Relaxed point defects in Ga2MgSiN4 (Pmn21)

Each is one defect in a periodic cell, named by the atoms that it adds and removes. Nearby atoms may have rearranged, and its site needn't be the most stable one. Unless it was free, the lattice is the bulk crystal's, which may come from another functional.

N in place of one Ga atom (Ga15Mg8N33Si8, charge -1, atomic moments summing to 0.7 μB), loosely relaxed in r2SCAN:
64
Lattice="6.4035 5.3871 -5.0908 6.4035 -5.3871 -5.0908 -6.4035 5.3871 -5.0908" pbc="T T T"
N 6.41 4.322 -13.554
Ga 4.807 3.593 -12.741
Ga 8.018 3.615 -12.741
N 3.241 0.986 -10.961
N 9.606 1.026 -10.986
N 3.177 6.465 -10.997
N 4.963 3.537 -10.805
N 7.818 3.612 -10.802
N 1.419 9 -10.807
N 6.429 0.708 -10.7
N 1.445 3.641 -10.745
Mg 3.245 4.542 -10.265
Ga 1.615 1.748 -10.246
Ga 4.814 1.742 -10.197
Ga 8.005 1.785 -10.194
Si 0.007 4.431 -10.173
Si 6.365 4.415 -10.22
Ga 1.592 7.165 -10.185
N 6.409 4.32 -8.467
N 6.401 -1.035 -8.417
N 0.015 4.317 -8.417
N 1.808 1.737 -8.275
N -1.774 1.767 -8.254
N 4.663 1.76 -8.286
N 8.177 1.761 -8.253
N 3.203 -0.753 -8.17
N -1.76 7.138 -8.242
N 1.785 7.145 -8.236
N 9.61 -0.722 -8.142
N 3.226 4.655 -8.143
Ga 1.669 3.569 -7.789
Mg 0.026 0.857 -7.664
Ga -1.615 3.604 -7.652
Ga 4.823 3.586 -7.661
Ga 8.016 3.616 -7.665
Mg 0.008 6.248 -7.7
Ga 4.779 -1.777 -7.622
Ga 8.027 -1.788 -7.617
Si 3.252 0.939 -7.627
Mg 6.403 0.875 -7.634
Si 9.608 0.965 -7.643
Si 3.213 6.345 -7.641
Si -3.199 6.354 -7.627
N 3.371 0.984 -5.968
N 4.978 -1.766 -5.677
N -0.243 0.596 -5.703
N -1.418 3.611 -5.697
N 1.396 3.6 -5.688
N 4.993 3.618 -5.714
N 6.402 -4.665 -5.613
N 6.434 0.726 -5.551
N 1.363 2.39 -5.218
Ga 4.825 -3.613 -5.106
Mg 3.147 -0.781 -5.131
Ga -1.578 1.747 -5.106
Ga 4.793 1.76 -5.106
Si 6.409 4.431 -5.111
Mg -3.211 4.482 -5.146
Mg 3.267 4.509 -5.124
Si -0.091 4.479 -5.038
N -1.775 1.768 -3.146
N 3.209 -0.73 -3.035
N 1.787 1.792 -2.946
Mg 0.037 0.876 -2.691

N in place of one Ga atom (Ga15Mg8N33Si8, charge -3, atomic moments summing to 0.7 μB), loosely relaxed in r2SCAN:
64
Lattice="6.4035 5.3871 -5.0908 6.4035 -5.3871 -5.0908 -6.4035 5.3871 -5.0908" pbc="T T T"
N 6.444 4.299 -13.574
Ga 4.834 3.604 -12.746
Ga 8.048 3.592 -12.737
Si 3.263 6.357 -12.717
N 9.665 0.972 -10.953
N 3.23 6.485 -10.974
N 3.282 1.042 -10.947
N 7.932 3.442 -10.8
N 5.008 3.569 -10.806
N 1.459 3.711 -10.791
N 1.46 9.012 -10.805
N 6.412 0.777 -10.649
Ga 1.635 1.825 -10.331
Ga 8.061 1.656 -10.17
Ga 4.837 1.758 -10.162
Si 6.509 4.241 -10.239
Si 0.028 4.461 -10.173
Mg 3.27 4.552 -10.241
Ga 1.593 7.163 -10.182
N 6.465 4.248 -8.497
N 6.399 -1.02 -8.446
N 0.021 4.352 -8.444
N 1.843 1.814 -8.337
N 4.673 1.783 -8.252
N 8.23 1.745 -8.221
N -1.734 1.796 -8.245
N 3.261 4.682 -8.165
N -1.736 7.149 -8.246
N 1.77 7.121 -8.232
N 3.189 -0.703 -8.138
N 9.661 -0.706 -8.118
Mg 0.093 0.886 -7.84
Ga 8.027 -1.778 -7.694
Mg 6.424 0.88 -7.674
Ga 4.829 3.618 -7.666
Ga 8.067 3.613 -7.66
Ga -1.595 3.659 -7.662
Ga 4.791 -1.694 -7.591
Si 3.226 1.002 -7.61
Ga 1.635 3.6 -7.597
Mg 0.011 6.238 -7.64
Si 3.209 6.34 -7.603
Si -3.192 6.387 -7.61
N 0.221 0.362 -5.932
N 3.323 1.047 -5.944
N 1.434 3.82 -5.759
N 4.985 -1.726 -5.658
N 5.02 3.628 -5.723
N -1.48 3.798 -5.725
N 6.424 -4.656 -5.609
N 6.44 0.75 -5.588
Ga 4.843 -3.601 -5.132
Mg 3.139 -0.742 -5.144
Ga 4.794 1.769 -5.12
Mg 3.204 4.412 -5.129
Si 6.428 4.435 -5.129
Si 0.033 4.455 -5.12
Mg -3.229 4.595 -5.107
Ga -1.733 2.041 -5.012
N -0.128 1.191 -4.91
N 3.215 -0.699 -3.053
N -1.865 1.883 -3.059
Mg 0.037 0.923 -2.884
N 1.804 1.803 -2.854

N in place of one Ga atom (Ga15Mg8N33Si8, charge -5, atomic moments summing to 0.7 μB), loosely relaxed in r2SCAN:
64
Lattice="6.4035 5.3871 -5.0908 6.4035 -5.3871 -5.0908 -6.4035 5.3871 -5.0908" pbc="T T T"
N 6.397 4.273 -13.546
Ga 4.789 3.532 -12.737
Ga 7.997 3.573 -12.725
Si 3.226 6.327 -12.742
N 9.664 1.072 -11.014
N 3.22 6.474 -11.013
N 3.411 0.831 -10.816
N 4.93 3.486 -10.799
N 7.815 3.558 -10.797
N 1.435 3.679 -10.829
N 1.425 8.994 -10.795
N 6.401 0.755 -10.54
Ga 1.664 1.72 -10.506
Si 6.347 4.353 -10.259
Mg 3.231 4.538 -10.334
Ga 8.011 1.704 -10.206
Ga 1.605 7.13 -10.197
Ga 4.865 1.706 -10.074
N -0.02 4.292 -8.537
N 6.427 4.314 -8.489
N 6.275 -0.836 -8.352
N 1.811 1.744 -8.366
N -1.756 1.723 -8.288
N 3.286 4.691 -8.272
N 9.606 -0.759 -8.165
N 4.628 1.824 -8.176
N 8.223 1.778 -8.25
N -1.7 7.056 -8.202
N 1.767 7.113 -8.244
N 3.156 -0.745 -8.096
Ga 7.929 -1.898 -7.834
Ga 1.659 3.578 -7.789
Mg 0.063 0.848 -7.725
Mg 6.41 0.978 -7.658
Ga -1.587 3.57 -7.703
Ga 8.039 3.635 -7.659
Si 3.225 6.329 -7.667
Ga 4.781 -1.756 -7.638
Si 3.195 0.984 -7.595
Ga 4.803 3.66 -7.65
Mg 0.114 6.058 -7.504
Si -3.082 6.246 -7.47
N 1.475 4.271 -6.122
N 3.264 1.036 -5.911
N -0.192 0.506 -5.77
N -1.434 3.64 -5.805
N 4.954 -1.756 -5.703
N 4.983 3.612 -5.694
N 6.383 -4.698 -5.571
N 6.421 0.749 -5.598
Si 6.41 -0.954 -5.153
Mg 3.13 -0.785 -5.161
Mg 3.181 4.487 -5.19
Ga 4.859 -3.616 -5.146
Ga 4.773 1.732 -5.091
Ga -1.388 1.821 -5.141
Si 0.107 4.252 -5.081
Mg -3.155 4.389 -5.053
Si 6.398 4.426 -5.103
N 0.54 2.688 -4.357
N -1.807 1.797 -3.181
N 3.231 -0.764 -3.067
Mg 0.156 1.015 -3.118
N 1.871 1.644 -2.409

N in place of one Si atom (Ga16Mg8N33Si7, charge +1), loosely relaxed in r2SCAN:
64
Lattice="6.4035 5.3871 -5.0908 6.4035 -5.3871 -5.0908 -6.4035 5.3871 -5.0908" pbc="T T T"
N 6.401 4.332 -13.516
Ga 4.786 3.612 -12.724
Ga 8.016 3.612 -12.724
N 3.153 1.125 -10.972
N 9.647 1.125 -10.972
N 3.218 6.449 -10.982
N 4.965 3.642 -10.776
N 7.835 3.642 -10.776
N 1.411 8.946 -10.772
N 6.401 0.755 -10.715
N 1.24 3.733 -10.701
Ga 1.525 1.791 -10.167
Ga 4.809 1.796 -10.188
Ga 7.991 1.796 -10.187
Si 6.4 4.441 -10.169
Mg 3.187 4.552 -10.213
Ga 1.612 7.1 -10.159
Si -0.002 9.78 -10.167
N -0.005 4.348 -8.658
N 6.399 -1.03 -8.49
N 6.4 4.331 -8.427
N -1.773 1.769 -8.242
N 1.766 1.77 -8.242
N 4.631 1.759 -8.233
N 8.168 1.758 -8.232
N -1.785 7.148 -8.227
N 1.778 7.147 -8.228
N 3.216 -0.728 -8.109
N 9.585 -0.729 -8.108
N 3.226 4.689 -8.118
Mg 6.399 0.842 -7.681
Ga -1.636 3.628 -7.72
Ga 1.628 3.629 -7.72
Mg -0.003 6.26 -7.719
Ga 4.837 -1.73 -7.639
Ga 7.961 -1.729 -7.64
Mg -0.003 0.858 -7.65
Si 3.197 0.966 -7.633
Si 9.602 0.965 -7.633
Ga 4.799 3.602 -7.634
Ga 8.002 3.601 -7.635
Si 3.224 6.38 -7.628
N 3.179 1.063 -5.891
N -1.421 3.663 -5.767
N 1.415 3.663 -5.767
N 4.987 3.559 -5.681
N 6.4 -4.692 -5.597
N 5.155 -1.656 -5.61
N -0.002 0.748 -5.56
N 6.4 0.484 -5.543
Ga 4.871 -3.597 -5.076
N 6.399 -0.968 -5.092
Mg 3.208 -0.835 -5.124
Ga 4.785 1.713 -5.068
Ga -1.584 1.818 -5.107
Ga 1.578 1.819 -5.106
Mg -3.215 4.539 -5.149
Si -0.003 4.461 -5.142
Mg 3.208 4.539 -5.149
N -1.763 1.817 -3.142
N 1.756 1.817 -3.141
N 3.171 -0.699 -3.029
Mg -0.004 0.864 -2.61
Si 3.173 0.993 -2.537

N in place of one Si atom (Ga16Mg8N33Si7, charge +3), loosely relaxed in r2SCAN:
64
Lattice="6.4035 5.3871 -5.0908 6.4035 -5.3871 -5.0908 -6.4035 5.3871 -5.0908" pbc="T T T"
N 6.413 4.347 -13.53
Ga 4.805 3.644 -12.733
Ga 8.022 3.637 -12.721
N 3.08 1.479 -11.093
N 9.618 1.141 -10.964
N 2.291 2.898 -11.009
N 3.176 6.404 -10.967
N 5.065 3.641 -10.813
N 7.871 3.657 -10.771
N 1.391 8.962 -10.766
N 6.375 0.747 -10.661
Ga 7.977 1.811 -10.167
Ga 4.839 1.858 -10.182
Mg 3.32 4.49 -10.222
Si 6.435 4.455 -10.171
Ga 1.634 7.14 -10.112
Ga 1.367 1.646 -10.017
N -0.12 4.436 -8.673
N 6.483 -1.083 -8.421
N 6.407 4.343 -8.431
N 4.61 1.778 -8.252
N -1.77 7.168 -8.271
N 3.217 -0.705 -8.16
N 9.629 -0.705 -8.179
N -1.794 1.79 -8.208
N 1.709 1.763 -8.169
N 8.147 1.761 -8.214
N 1.764 7.166 -8.205
N 3.21 4.707 -8.139
Ga 8.128 -1.87 -7.728
Ga 4.831 -1.707 -7.687
Mg 6.388 0.822 -7.691
Ga 1.661 3.647 -7.709
Ga 4.804 3.623 -7.661
Mg -0.068 0.831 -7.601
Si 3.2 0.966 -7.645
Si 9.575 0.952 -7.631
Ga -1.663 3.601 -7.612
Ga 7.972 3.592 -7.617
Mg -0.007 6.329 -7.638
Si 3.21 6.398 -7.614
N 3.19 1.037 -5.913
N 1.397 3.673 -5.793
N 4.964 3.599 -5.717
N -1.439 3.663 -5.691
N 6.318 -4.694 -5.615
N 5.161 -1.598 -5.568
N -0.039 0.751 -5.563
N 6.331 0.455 -5.501
Ga 1.545 1.804 -5.208
Mg -3.242 4.536 -5.168
Mg 3.189 4.571 -5.177
Mg 3.142 -0.809 -5.052
Ga -1.614 1.799 -5.072
Ga 4.688 1.84 -5.085
Si 6.371 4.39 -5.077
Si 0.005 4.45 -5.091
Ga 4.801 -3.612 -5.03
N 5.981 -0.719 -4.903
N 1.763 1.728 -3.314
N -1.775 1.83 -3.111
N 3.19 -0.699 -2.928
Si 3.167 1.02 -2.651
Mg 0.003 0.884 -2.64

N in place of one Si atom (Ga16Mg8N33Si7, charge -1), loosely relaxed in r2SCAN:
64
Lattice="6.4035 5.3871 -5.0908 6.4035 -5.3871 -5.0908 -6.4035 5.3871 -5.0908" pbc="T T T"
N 6.403 4.316 -13.53
Ga 4.784 3.604 -12.727
Ga 8.023 3.604 -12.727
N 3.211 1.068 -10.993
N 9.597 1.067 -10.993
N 3.194 6.467 -10.973
N 6.404 0.724 -10.782
N 4.959 3.652 -10.779
N 7.848 3.652 -10.779
N 1.487 9.134 -10.784
N 1.245 3.519 -10.681
Ga 1.578 1.689 -10.165
Ga 4.83 1.788 -10.225
Ga 7.978 1.788 -10.226
N 0.001 4.083 -10.153
Si 6.403 4.438 -10.174
Mg 3.096 4.539 -10.242
Ga 1.576 7.252 -10.213
N 0 4.16 -8.653
N 6.404 -1.018 -8.466
N 6.403 4.325 -8.436
N 4.619 1.772 -8.277
N 8.187 1.773 -8.277
N -1.784 1.693 -8.226
N 1.783 1.693 -8.226
N 3.187 4.666 -8.157
N -1.799 7.17 -8.248
N 1.8 7.171 -8.249
N 3.255 -0.752 -8.066
N 9.552 -0.752 -8.067
Mg 0 6.185 -7.975
Mg 0 0.835 -7.655
Ga -1.613 3.562 -7.711
Ga 1.614 3.562 -7.712
Ga 4.87 -1.777 -7.577
Ga 7.938 -1.778 -7.577
Mg 6.404 0.904 -7.617
Si 3.231 0.95 -7.617
Si 9.575 0.951 -7.617
Ga 4.783 3.614 -7.638
Ga 8.022 3.615 -7.638
Si 3.201 6.354 -7.647
N 3.208 1.079 -5.882
N 6.403 1.151 -5.672
N -1.413 3.626 -5.745
N 1.413 3.627 -5.746
N 4.917 3.746 -5.694
N 6.404 -4.684 -5.587
N 5.157 -1.869 -5.59
N 0 0.737 -5.566
Ga 4.826 -3.698 -5.074
Mg 3.307 -0.848 -5.15
Ga -1.595 1.786 -5.098
Ga 1.594 1.787 -5.098
Ga 4.826 1.864 -5.122
Si 0 4.445 -5.133
Si 6.404 4.427 -5.099
Mg -3.15 4.55 -5.107
Mg 3.15 4.549 -5.108
N 3.216 -0.721 -3.064
N -1.758 1.773 -3.139
N 1.757 1.773 -3.14
Mg 0 0.844 -2.579
Si 3.202 0.967 -2.555

N in place of one Si atom (Ga16Mg8N33Si7, charge -3), loosely relaxed in r2SCAN:
64
Lattice="6.4035 5.3871 -5.0908 6.4035 -5.3871 -5.0908 -6.4035 5.3871 -5.0908" pbc="T T T"
N 6.439 4.302 -13.513
Ga 4.786 3.664 -12.709
Ga 8.128 3.655 -12.663
N 9.547 0.85 -10.97
N 3.242 1.005 -10.982
N 3.22 6.455 -11.007
N 1.63 3.542 -10.831
N 5.009 3.634 -10.771
N 1.423 8.977 -10.793
N 6.415 0.757 -10.66
N 7.866 3.655 -10.737
Mg 3.204 4.53 -10.251
Ga 1.61 1.817 -10.225
Ga 4.821 1.778 -10.174
Ga 8.053 1.784 -10.192
Si 6.434 4.434 -10.179
Si 0.013 9.791 -10.17
Ga 1.626 7.146 -10.121
N 6.426 -1.069 -8.467
N 6.41 4.355 -8.432
N -0.087 4.608 -8.408
N -1.759 1.788 -8.253
N 1.786 1.786 -8.264
N 3.207 -0.657 -8.235
N 9.624 -0.694 -8.166
N 4.677 1.768 -8.221
N 8.164 1.754 -8.226
N 3.222 4.654 -8.176
N -1.814 7.226 -8.197
N 1.846 7.198 -8.187
Ga 1.548 3.687 -7.83
Ga 4.783 -1.823 -7.713
Mg 0.026 0.868 -7.747
Si 3.214 0.989 -7.663
Si 9.616 0.976 -7.654
Ga 8.01 3.601 -7.651
Ga -1.586 3.666 -7.669
Ga 8.022 -1.793 -7.572
Ga 4.792 3.622 -7.64
Si 3.24 6.325 -7.614
Si -3.205 6.358 -7.624
Mg 0.005 6.427 -7.635
Mg 6.417 0.763 -7.51
N 4.379 -2.141 -6.011
N 3.22 1.096 -5.919
N 1.38 3.607 -5.794
N -1.422 3.616 -5.708
N 4.974 3.647 -5.694
N 6.429 -4.697 -5.569
N 0.02 0.71 -5.649
N 6.407 0.817 -5.374
Ga 1.586 1.777 -5.155
Mg -3.207 4.507 -5.184
Ga 4.78 -3.663 -5.15
Mg 3.448 -0.78 -5.068
Ga -1.564 1.752 -5.149
Si 0.009 4.44 -5.118
Mg 3.157 4.414 -5.135
Ga 4.818 1.796 -5.035
N 5.801 -0.404 -4.675
N -1.745 1.676 -3.247
N 1.778 1.745 -3.204
N 3.182 -0.722 -2.999
Mg 0.014 0.883 -2.567

N in place of one Si atom (Ga16Mg8N33Si7, charge -5), loosely relaxed in r2SCAN:
64
Lattice="6.4035 5.3871 -5.0908 6.4035 -5.3871 -5.0908 -6.4035 5.3871 -5.0908" pbc="T T T"
N 6.433 4.297 -13.513
Ga 4.805 3.582 -12.716
Ga 8.071 3.605 -12.675
Si 3.212 6.319 -12.717
N 3.276 1.036 -10.987
N 3.245 6.448 -10.976
N 9.602 0.949 -10.949
N 1.631 3.544 -10.889
N 4.992 3.633 -10.762
N 1.518 9.18 -10.821
N 6.43 0.734 -10.698
N 7.834 3.639 -10.742
Ga 8.008 1.744 -10.176
Ga 4.881 1.755 -10.173
Ga 1.633 1.855 -10.203
Si 6.412 4.434 -10.174
Mg 3.154 4.534 -10.206
Ga 1.751 7.361 -10.159
Si 0.032 9.812 -10.173
N 6.46 -1.119 -8.486
N 6.421 4.347 -8.432
N 1.829 1.752 -8.262
N 0.015 4.218 -8.282
Mg 0.059 6.156 -8.35
N -1.815 7.163 -8.253
N 3.154 -0.699 -8.204
N 9.651 -0.733 -8.153
N -1.765 1.716 -8.192
N 4.693 1.73 -8.205
N 8.172 1.717 -8.202
N 1.91 7.199 -8.201
N 3.237 4.641 -8.12
Ga 4.776 -1.725 -7.682
Mg 0.048 0.876 -7.739
Ga 8.032 3.577 -7.659
Ga 8.048 -1.835 -7.621
Si 3.238 0.951 -7.628
Ga -1.55 3.606 -7.643
Ga 1.592 3.602 -7.647
Ga 4.821 3.58 -7.631
Si -3.177 6.318 -7.624
Si 3.267 6.326 -7.595
Mg 6.339 0.486 -7.143
N 4.455 -2.061 -5.881
N 5.12 -0.682 -5.934
N 3.113 1.192 -5.913
N 1.45 3.62 -5.666
N 4.981 3.704 -5.702
N 0.011 0.713 -5.629
N -1.431 3.605 -5.641
N 6.433 -4.66 -5.521
N 6.546 1.265 -5.314
Mg 3.254 -0.733 -5.13
Ga -1.556 1.758 -5.094
Ga 1.549 1.804 -5.083
Ga 4.804 1.76 -5.135
Si 0.026 4.448 -5.116
Mg 3.207 4.479 -5.12
Mg -3.15 4.583 -5.145
Ga 4.824 -3.635 -5.047
N -1.708 1.695 -3.177
N 1.774 1.677 -3.162
N 3.219 -0.752 -3.035
Mg 0.019 0.859 -2.503

N in place of one Si atom (Ga16Mg8N33Si7, charge +2, atomic moments summing to 0.8 μB), loosely relaxed in r2SCAN:
64
Lattice="6.4035 5.3871 -5.0908 6.4035 -5.3871 -5.0908 -6.4035 5.3871 -5.0908" pbc="T T T"
N 6.413 4.347 -13.528
Ga 4.8 3.64 -12.737
Ga 8.027 3.631 -12.722
N 3.077 1.481 -11.09
N 9.62 1.139 -10.968
N 2.291 2.898 -11.006
N 3.179 6.405 -10.97
N 5.066 3.645 -10.812
N 7.874 3.664 -10.768
N 1.387 8.949 -10.762
N 6.376 0.75 -10.666
Ga 7.981 1.812 -10.172
Ga 4.84 1.857 -10.183
Mg 3.318 4.493 -10.217
Si 6.438 4.459 -10.17
Ga 1.593 7.096 -10.129
Ga 1.363 1.646 -10.016
N -0.093 4.417 -8.631
N 6.477 -1.075 -8.419
N 6.402 4.34 -8.43
N 4.611 1.775 -8.252
N -1.784 7.177 -8.263
N 3.222 -0.708 -8.154
N 9.628 -0.699 -8.181
N -1.793 1.798 -8.213
N 1.711 1.757 -8.171
N 8.149 1.765 -8.219
N 1.759 7.161 -8.21
N 3.207 4.703 -8.135
Ga 8.122 -1.861 -7.725
Mg 6.393 0.824 -7.66
Ga 4.793 3.621 -7.651
Ga 1.609 3.663 -7.741
Mg -0.023 6.31 -7.66
Ga 4.844 -1.712 -7.631
Mg -0.07 0.836 -7.604
Si 3.197 0.966 -7.639
Si 9.58 0.961 -7.634
Ga -1.646 3.626 -7.631
Ga 7.973 3.596 -7.614
Si 3.207 6.396 -7.619
N 3.183 1.048 -5.911
N 1.395 3.678 -5.797
N 4.96 3.589 -5.708
N -1.44 3.668 -5.693
N 6.319 -4.701 -5.616
N 5.112 -1.607 -5.569
N -0.039 0.755 -5.562
N 6.314 0.526 -5.494
Ga 1.552 1.813 -5.212
Mg -3.245 4.516 -5.158
Mg 3.194 4.564 -5.186
Mg 3.177 -0.81 -5.059
Ga -1.62 1.806 -5.076
Ga 4.74 1.788 -5.094
Si 6.367 4.384 -5.079
Si 0.005 4.452 -5.089
Ga 4.807 -3.573 -5.046
N 6.095 -0.771 -4.936
N 1.751 1.735 -3.309
N -1.778 1.832 -3.116
N 3.178 -0.69 -2.918
Si 3.16 1.028 -2.651
Mg -0.005 0.883 -2.64

N in place of one Si atom (Ga16Mg8N33Si7, charge -2, atomic moments summing to 0.7 μB), loosely relaxed in r2SCAN:
64
Lattice="6.4035 5.3871 -5.0908 6.4035 -5.3871 -5.0908 -6.4035 5.3871 -5.0908" pbc="T T T"
N 6.42 4.305 -13.523
Ga 8.071 3.647 -12.698
Ga 4.77 3.656 -12.718
N 3.239 0.99 -10.988
N 9.575 0.951 -10.986
N 3.218 6.444 -11.006
N 1.634 3.552 -10.824
N 5.018 3.622 -10.781
N 7.875 3.641 -10.756
N 1.418 8.955 -10.787
N 6.411 0.746 -10.663
Mg 3.223 4.52 -10.254
Ga 1.607 1.815 -10.24
Ga 4.812 1.772 -10.177
Ga 8.026 1.775 -10.18
Si 6.437 4.429 -10.184
Si 0.012 9.791 -10.178
Ga 1.637 7.13 -10.125
N -0.642 5.113 -9.659
N 6.419 -1.086 -8.473
N 6.414 4.348 -8.438
N -0.074 4.573 -8.449
N -1.764 1.779 -8.257
N 1.776 1.783 -8.269
N 3.2 -0.688 -8.195
N 9.617 -0.698 -8.182
N 8.153 1.743 -8.217
N 4.665 1.755 -8.221
N 3.226 4.66 -8.168
N -1.816 7.216 -8.21
N 1.818 7.182 -8.197
Ga 1.581 3.673 -7.826
Ga 4.792 -1.823 -7.664
Mg 0.014 0.865 -7.738
Si 3.202 0.977 -7.66
Si 9.614 0.965 -7.657
Ga -1.61 3.641 -7.678
Ga 4.802 3.613 -7.656
Ga 8.02 -1.797 -7.573
Ga 8.009 3.597 -7.647
Si 3.227 6.329 -7.631
Mg -0.008 6.415 -7.614
Mg 6.402 0.744 -7.534
N 4.748 -1.977 -5.861
N 3.209 1.075 -5.916
N 1.389 3.62 -5.808
N -1.419 3.614 -5.723
N 4.972 3.644 -5.708
N 6.433 -4.707 -5.582
N 0.015 0.711 -5.638
N 6.39 0.768 -5.363
Mg -3.206 4.496 -5.166
Mg 3.163 4.475 -5.162
Ga 4.816 -3.637 -5.148
Mg 3.363 -0.836 -5.113
Ga -1.569 1.759 -5.141
Ga 1.584 1.784 -5.149
Ga 4.769 1.828 -5.055
Si 0.007 4.432 -5.117
N -1.766 1.708 -3.223
N 1.776 1.745 -3.204
N 3.182 -0.732 -3.026
Mg 0.008 0.884 -2.577
Si 3.192 0.96 -2.542

N in place of one Si atom (Ga16Mg8N33Si7, charge -4, atomic moments summing to 0.7 μB), loosely relaxed in r2SCAN:
64
Lattice="6.4035 5.3871 -5.0908 6.4035 -5.3871 -5.0908 -6.4035 5.3871 -5.0908" pbc="T T T"
N 6.428 4.311 -13.511
Ga 4.797 3.591 -12.717
Ga 8.053 3.609 -12.688
N 3.266 1.029 -10.982
N 9.617 1.014 -10.956
N 3.236 6.445 -10.982
N 1.617 3.556 -10.879
N 4.999 3.63 -10.764
N 1.501 9.175 -10.804
N 6.425 0.72 -10.703
N 7.856 3.629 -10.744
Ga 7.984 1.737 -10.177
Ga 4.873 1.752 -10.187
Ga 1.626 1.861 -10.206
Si 6.422 4.427 -10.175
Mg 3.153 4.529 -10.2
Ga 1.73 7.339 -10.163
Si 0.021 9.831 -10.17
N 6.437 -1.102 -8.463
N 6.421 4.34 -8.434
N 1.823 1.736 -8.261
N 0.002 4.204 -8.285
Mg 0.047 6.148 -8.315
N 3.2 -0.721 -8.161
N 9.64 -0.728 -8.162
N -1.788 1.735 -8.198
N 4.688 1.73 -8.213
N 8.146 1.713 -8.201
N -1.814 7.166 -8.247
N 1.894 7.197 -8.206
N 3.218 4.63 -8.102
Ga 4.794 -1.841 -7.784
Mg 0.034 0.886 -7.739
Ga 8.043 -1.829 -7.61
Si 9.597 0.931 -7.629
Si 3.233 0.954 -7.634
Ga -1.559 3.613 -7.61
Ga 1.579 3.59 -7.645
Ga 4.816 3.583 -7.633
Ga 8.023 3.579 -7.645
Si -3.181 6.319 -7.622
Si 3.245 6.314 -7.606
Mg 6.34 0.599 -7.248
N 4.732 -1.973 -5.924
N 3.152 1.151 -5.913
N 5.117 -0.615 -5.815
N 1.454 3.612 -5.655
N 4.976 3.715 -5.701
N 0.029 0.706 -5.633
N -1.436 3.594 -5.617
N 6.413 -4.639 -5.519
N 6.534 1.211 -5.346
Mg 3.244 -0.789 -5.102
Ga -1.551 1.73 -5.123
Ga 1.578 1.788 -5.087
Ga 4.812 1.793 -5.117
Si 0.025 4.437 -5.107
Mg 3.205 4.512 -5.134
Mg -3.159 4.579 -5.128
Ga 4.819 -3.601 -5.034
N -1.724 1.645 -3.202
N 1.773 1.682 -3.163
N 3.212 -0.759 -3.024
Mg 0.024 0.85 -2.508

Mg in place of one N atom (Ga16Mg9N31Si8, charge +1), loosely relaxed in r2SCAN:
64
Lattice="6.4035 5.3871 -5.0908 6.4035 -5.3871 -5.0908 -6.4035 5.3871 -5.0908" pbc="T T T"
N 6.401 4.241 -13.502
Ga 8.187 3.69 -12.873
Ga 4.631 3.676 -12.828
Mg 6.414 2.324 -11.991
N 3.193 1.043 -10.978
N 9.598 0.971 -11.015
N 3.204 6.367 -10.998
N 5.003 3.532 -10.851
N 7.794 3.526 -10.878
N 1.308 3.547 -10.783
N 1.427 8.938 -10.781
N 6.411 0.715 -10.727
Ga 1.571 1.719 -10.171
Mg 3.148 4.436 -10.213
Si 6.404 4.405 -10.194
Ga 1.61 7.103 -10.2
Si 0.006 9.744 -10.174
Ga 4.758 1.684 -10.095
Ga 8.066 1.677 -10.126
N 6.381 -1.057 -8.507
N 6.435 4.291 -8.468
N 3.248 -0.675 -8.29
N -1.78 1.683 -8.305
N 9.513 -0.735 -8.166
N 4.66 1.745 -8.188
N 8.162 1.736 -8.214
N 1.782 1.767 -8.234
Mg 0.087 5.685 -8.209
N -1.686 7.098 -8.189
N 1.723 7.126 -8.22
N 3.321 4.628 -8.149
Ga -1.509 3.584 -7.903
Ga 4.771 -1.82 -7.811
Ga 7.935 -1.831 -7.675
Mg 0.019 0.841 -7.7
Si 3.209 6.29 -7.669
Mg 6.402 0.797 -7.62
Si 9.595 0.94 -7.641
Si 3.201 0.969 -7.643
Ga 4.836 3.592 -7.628
Ga 8.015 3.585 -7.639
Ga 1.583 3.694 -7.619
Si -3.185 6.314 -7.621
N 4.829 -1.898 -5.909
N 3.2 0.968 -5.895
N -1.366 3.579 -5.856
N 4.989 3.548 -5.67
N 6.407 -4.745 -5.593
N 0.014 0.676 -5.613
N 1.494 3.549 -5.619
N 6.379 0.611 -5.444
Mg -3.154 4.472 -5.308
Ga 4.799 -3.708 -5.169
Si 6.18 -1.149 -5.171
Ga -1.575 1.747 -5.181
Si 0.042 4.38 -5.176
Mg 3.21 4.463 -5.181
Mg 3.17 -0.938 -5.135
Ga 1.603 1.726 -5.096
Ga 4.784 1.716 -5.084
N -1.801 1.727 -3.244
N 1.797 1.72 -3.145
N 3.175 -0.75 -3.03
Mg -0.01 0.827 -2.618
